Relaxed point defects in Cs2Ca2SbBi (P21/m)

Each is one defect in a periodic cell, named by the atoms that it adds and removes. Nearby atoms may have rearranged, and its site needn't be the most stable one. Unless it was free, the lattice is the bulk crystal's, which may come from another functional.

One Bi vacancy (Bi15Ca32Cs32Sb16, charge +3), relaxed in r2SCAN+rVV10:
95
Lattice="9.6851 -11.0601 8.8547 9.6851 11.0601 8.8547 -9.8273 -11.0601 8.921" pbc="T T T"
Bi 1.79 -1.383 3.405
Ca 1.347 -4.145 5.131
Ca 1.332 1.38 5.1
Bi -1.863 -4.154 5.499
Cs 4.852 -6.924 5.792
Cs 4.815 -1.449 5.812
Cs 4.814 4.217 5.811
Cs -4.886 -6.877 5.858
Cs -0.046 -1.322 7.507
Cs -0.037 -6.904 7.551
Sb 3.03 1.383 7.838
Sb -6.74 -9.678 7.924
Sb 3.018 -9.677 7.893
Sb 3.029 -4.152 7.877
Ca -3.598 -9.674 8.234
Ca 6.176 -9.677 8.232
Ca 6.164 -4.183 8.271
Ca -3.58 -4.137 8.294
Ca 6.166 6.948 8.265
Ca 5.952 1.384 8.69
Ca 3.425 -6.933 9.493
Ca 3.412 -1.406 9.51
Sb 6.613 -1.393 9.841
Sb 6.616 4.16 9.838
Sb -3.199 -6.935 9.893
Sb 6.564 -6.915 9.89
Cs -0.125 -9.679 10.11
Cs -0.021 -4.038 10.082
Cs 9.638 -9.682 10.197
Cs 9.643 -4.15 10.186
Cs 9.656 6.931 10.168
Cs 9.69 1.38 10.25
Cs -5.091 -9.68 11.947
Cs 4.875 -9.683 11.918
Cs 4.748 -4.148 11.964
Cs 4.688 1.382 12.127
Bi 1.637 -12.429 12.331
Bi 1.633 -6.928 12.333
Bi 11.472 -6.914 12.261
Bi 1.714 -1.368 12.29
Bi 11.47 -1.385 12.264
Bi 11.47 4.153 12.262
Ca -1.464 -12.945 12.355
Ca -1.469 -6.411 12.357
Ca 8.262 -12.456 12.608
Ca 8.26 -6.894 12.609
Ca 8.267 -1.376 12.628
Ca 8.266 4.146 12.628
Ca 1.739 -9.679 13.911
Ca 11.028 -4.147 13.986
Ca 1.258 1.386 14.045
Ca 11.045 1.383 14.002
Ca 1.295 -15.284 14.057
Ca 1.293 -4.068 14.055
Bi 7.821 -9.677 14.337
Bi 7.826 1.384 14.342
Bi -1.947 -15.24 14.421
Bi -1.948 -4.111 14.416
Bi 7.821 -4.138 14.354
Cs 14.538 -1.365 14.647
Cs 4.843 -12.471 14.685
Cs 4.845 -6.883 14.682
Cs 4.801 -1.408 14.711
Cs -0.035 -12.455 16.422
Cs 9.64 -6.97 16.357
Cs -0.027 -6.894 16.417
Cs 9.649 -1.387 16.406
Cs -0.141 -18 16.495
Cs -0.133 -1.358 16.494
Sb 12.716 -4.142 16.729
Sb 2.939 -15.192 16.776
Sb 2.917 -9.677 16.755
Sb 2.935 -4.163 16.776
Ca 6.104 -9.679 17.126
Ca 6.103 -4.156 17.146
Ca 13.111 -1.362 18.344
Ca 3.318 -17.96 18.379
Ca 3.372 -12.443 18.409
Ca 3.375 -6.911 18.407
Ca 13.098 -6.888 18.364
Ca 3.319 -1.395 18.376
Sb 6.522 -12.439 18.747
Sb 6.524 -6.917 18.745
Sb 6.487 -1.357 18.747
Sb 16.251 -1.38 18.742
Cs 9.667 -4.253 18.936
Cs 9.579 -9.676 19.046
Cs 4.621 -15.172 20.842
Cs 4.681 -9.679 20.844
Cs 4.622 -4.18 20.837
Cs 14.435 -4.147 20.814
Bi 11.403 -6.923 21.146
Ca 8.17 -12.421 21.49
Ca 8.171 -6.929 21.492
Bi 7.74 -9.672 23.223

Cs in place of one Ca atom (Bi16Ca31Cs33Sb16, charge -1), relaxed in r2SCAN+rVV10:
96
Lattice="9.6851 -11.0601 8.8547 9.6851 11.0601 8.8547 -9.8273 -11.0601 8.921" pbc="T T T"
Bi 1.774 -1.667 3.185
Ca 1.355 -4.194 5.084
Cs 1.65 1.381 5.13
Bi -1.848 -4.146 5.501
Cs -4.869 -6.908 5.812
Cs 4.863 -6.915 5.792
Cs 4.755 -1.318 5.805
Cs 4.76 4.082 5.81
Cs -0.007 -1.288 7.494
Cs -0.035 -6.905 7.585
Sb -6.727 -9.677 7.915
Sb 3.025 -9.678 7.876
Sb 3.016 -4.131 7.865
Ca 6.165 -4.134 8.249
Ca 6.167 6.9 8.249
Ca -3.579 -9.678 8.251
Ca 6.185 -9.678 8.253
Ca -3.57 -4.115 8.254
Sb 3.139 1.383 8.344
Ca 6.208 1.381 8.352
Ca 3.426 -6.899 9.48
Ca 3.464 -1.419 9.613
Sb 6.569 -6.905 9.844
Sb -3.167 -6.904 9.865
Sb 6.622 -1.414 9.916
Sb 6.624 4.177 9.915
Cs 9.617 -4.046 10.056
Cs 9.616 6.817 10.061
Cs -0.133 -9.673 10.166
Cs -0.121 -4.093 10.152
Cs 9.663 1.388 10.179
Cs 9.714 -9.672 10.296
Cs -5.064 -9.679 11.869
Cs 4.687 -9.669 11.873
Bi 11.459 -6.634 12.04
Cs 4.761 -4.18 11.993
Cs 4.74 1.388 12.033
Bi 1.667 -12.438 12.249
Bi 11.487 -1.343 12.241
Bi 11.486 4.104 12.242
Bi 1.67 -6.919 12.251
Bi 1.694 -1.406 12.359
Ca 8.264 -12.477 12.569
Ca -1.544 -12.449 12.622
Ca -1.542 -6.906 12.621
Ca 8.26 -6.877 12.567
Ca 8.276 -1.384 12.631
Ca 8.276 4.15 12.632
Ca 11.038 -4.103 13.937
Ca 1.26 -15.181 14.009
Ca 1.243 -9.677 13.987
Ca 1.264 -4.175 14.011
Ca 11.054 1.38 13.989
Ca 1.28 1.38 14.05
Bi -2.002 -9.676 14.348
Bi 7.662 -9.676 14.254
Bi -1.951 -15.185 14.388
Bi -1.948 -4.17 14.39
Bi 7.835 -4.146 14.356
Bi 7.85 1.383 14.359
Cs 4.776 -12.417 14.621
Cs 4.777 -6.946 14.616
Cs 14.547 -1.389 14.644
Cs 4.817 -1.396 14.669
Cs -0.122 -12.396 16.416
Cs -0.124 -6.967 16.418
Cs 9.675 -7.014 16.355
Cs 9.65 -1.401 16.441
Cs -0.108 -17.986 16.51
Cs -0.108 -1.38 16.511
Sb 2.979 -15.152 16.683
Sb 2.913 -9.677 16.744
Sb 2.978 -4.202 16.688
Sb 12.702 -4.162 16.719
Ca 6.092 -9.678 17.073
Ca 6.116 -4.18 17.112
Ca 3.365 -17.898 18.316
Ca 3.365 -1.456 18.317
Ca 13.114 -1.396 18.335
Ca 3.376 -12.434 18.368
Ca 3.376 -6.924 18.37
Ca 13.153 -6.875 18.468
Sb 6.536 -12.429 18.746
Sb 6.536 -6.93 18.747
Sb 6.517 -1.392 18.722
Sb 16.257 -1.392 18.701
Cs 9.566 -4.194 19.006
Cs 9.558 -9.673 19.132
Cs 4.678 -15.176 20.821
Cs 4.693 -9.676 20.825
Cs 4.676 -4.17 20.82
Cs 14.446 -4.116 20.846
Bi 11.379 -6.893 21.213
Ca 8.175 -12.457 21.52
Ca 8.176 -6.897 21.519
Bi 7.752 -9.677 23.236

One Cs vacancy (Bi16Ca32Cs31Sb16, charge -1), relaxed in r2SCAN+rVV10:
95
Lattice="9.6851 -11.0601 8.8547 9.6851 11.0601 8.8547 -9.8273 -11.0601 8.921" pbc="T T T"
Bi 1.807 -1.4 3.352
Ca 1.323 1.384 4.953
Ca 1.345 -4.128 5.093
Bi -1.862 -4.099 5.436
Cs -4.886 -6.895 5.794
Cs 4.86 -6.921 5.795
Cs 4.852 -1.379 5.768
Cs 4.852 4.15 5.767
Cs -0.036 -6.89 7.548
Cs -0.042 -1.369 7.535
Sb -6.658 -9.676 7.822
Sb 2.998 1.383 7.795
Sb 3.03 -9.677 7.87
Sb 2.994 -4.139 7.857
Ca 6.148 -4.143 8.242
Ca 6.146 1.384 8.221
Ca 6.149 6.912 8.243
Ca -3.554 -9.677 8.252
Ca 6.231 -9.677 8.317
Ca -3.576 -4.144 8.253
Ca 3.391 -6.905 9.49
Ca 3.422 -1.365 9.465
Sb -3.15 -6.905 9.892
Sb 6.5 -6.877 9.873
Sb 6.575 -1.372 9.861
Sb 6.577 4.14 9.861
Cs 9.634 -4.156 10.14
Cs 9.635 6.916 10.138
Cs -0.105 -9.679 10.197
Cs -0.109 -4.128 10.19
Cs 9.643 1.381 10.157
Cs -5.018 -9.678 11.97
Cs 4.728 -9.679 11.952
Cs 4.728 -4.145 11.955
Cs 4.74 1.381 11.958
Bi 11.493 -6.893 12.205
Bi 11.468 -1.382 12.234
Bi 11.467 4.148 12.235
Bi 1.697 -12.464 12.307
Bi 1.696 -6.887 12.307
Bi 1.71 -1.369 12.254
Ca 8.305 -12.301 12.48
Ca 8.305 -7.057 12.476
Ca 8.257 -1.403 12.597
Ca 8.257 4.17 12.599
Ca -1.505 -12.464 12.653
Ca -1.504 -6.886 12.654
Ca 11.031 -4.168 13.946
Ca 1.278 -9.677 14.011
Ca 1.285 1.383 13.996
Ca 11.053 1.381 13.972
Ca 1.265 -15.269 14.056
Ca 1.265 -4.082 14.057
Bi 7.823 -4.197 14.288
Bi 7.844 1.382 14.312
Bi -1.928 -15.24 14.41
Bi -1.937 -9.676 14.364
Bi 7.809 -9.678 14.382
Bi -1.927 -4.111 14.412
Cs 4.798 -1.396 14.649
Cs 14.545 -1.367 14.65
Cs 4.814 -12.45 14.655
Cs 4.814 -6.901 14.656
Cs 9.643 -6.919 16.389
Cs 9.647 -1.398 16.403
Cs -0.1 -12.441 16.46
Cs -0.101 -6.907 16.46
Sb 12.68 -4.156 16.712
Cs -0.114 -18.254 16.761
Sb 2.957 -15.218 16.765
Sb 2.94 -9.678 16.756
Sb 2.957 -4.136 16.766
Cs -0.115 -1.093 16.764
Ca 6.089 -9.675 17.14
Ca 6.109 -4.148 17.107
Ca 13.11 -6.929 18.321
Ca 13.076 -1.387 18.345
Ca 3.366 -18.011 18.362
Ca 3.368 -12.447 18.371
Ca 3.367 -6.908 18.371
Ca 3.363 -1.341 18.361
Sb 6.532 -1.386 18.746
Sb 16.185 -1.416 18.73
Sb 6.521 -12.444 18.76
Sb 6.521 -6.907 18.76
Cs 9.564 -9.679 19.024
Cs 9.575 -4.17 19.044
Cs 4.677 -15.204 20.835
Cs 4.666 -9.679 20.841
Cs 4.676 -4.157 20.833
Cs 14.414 -4.155 20.81
Bi 11.396 -6.923 21.109
Ca 8.192 -12.43 21.534
Ca 8.193 -6.92 21.532
Bi 7.738 -9.676 23.217
